Relaxed crystal structures

Ga3TiN4 (Pm-3m), relaxed in r2SCAN:
{"group": "Pm-3m", "cell": {"a": 4.258}, "sites": [["Ga", "3c", 0, 0.5, 0.5], ["Ti", "1a", 0, 0, 0], ["N", "1b", 0.5, 0.5, 0.5], ["N", "3d", 0.5, 0, 0]]}
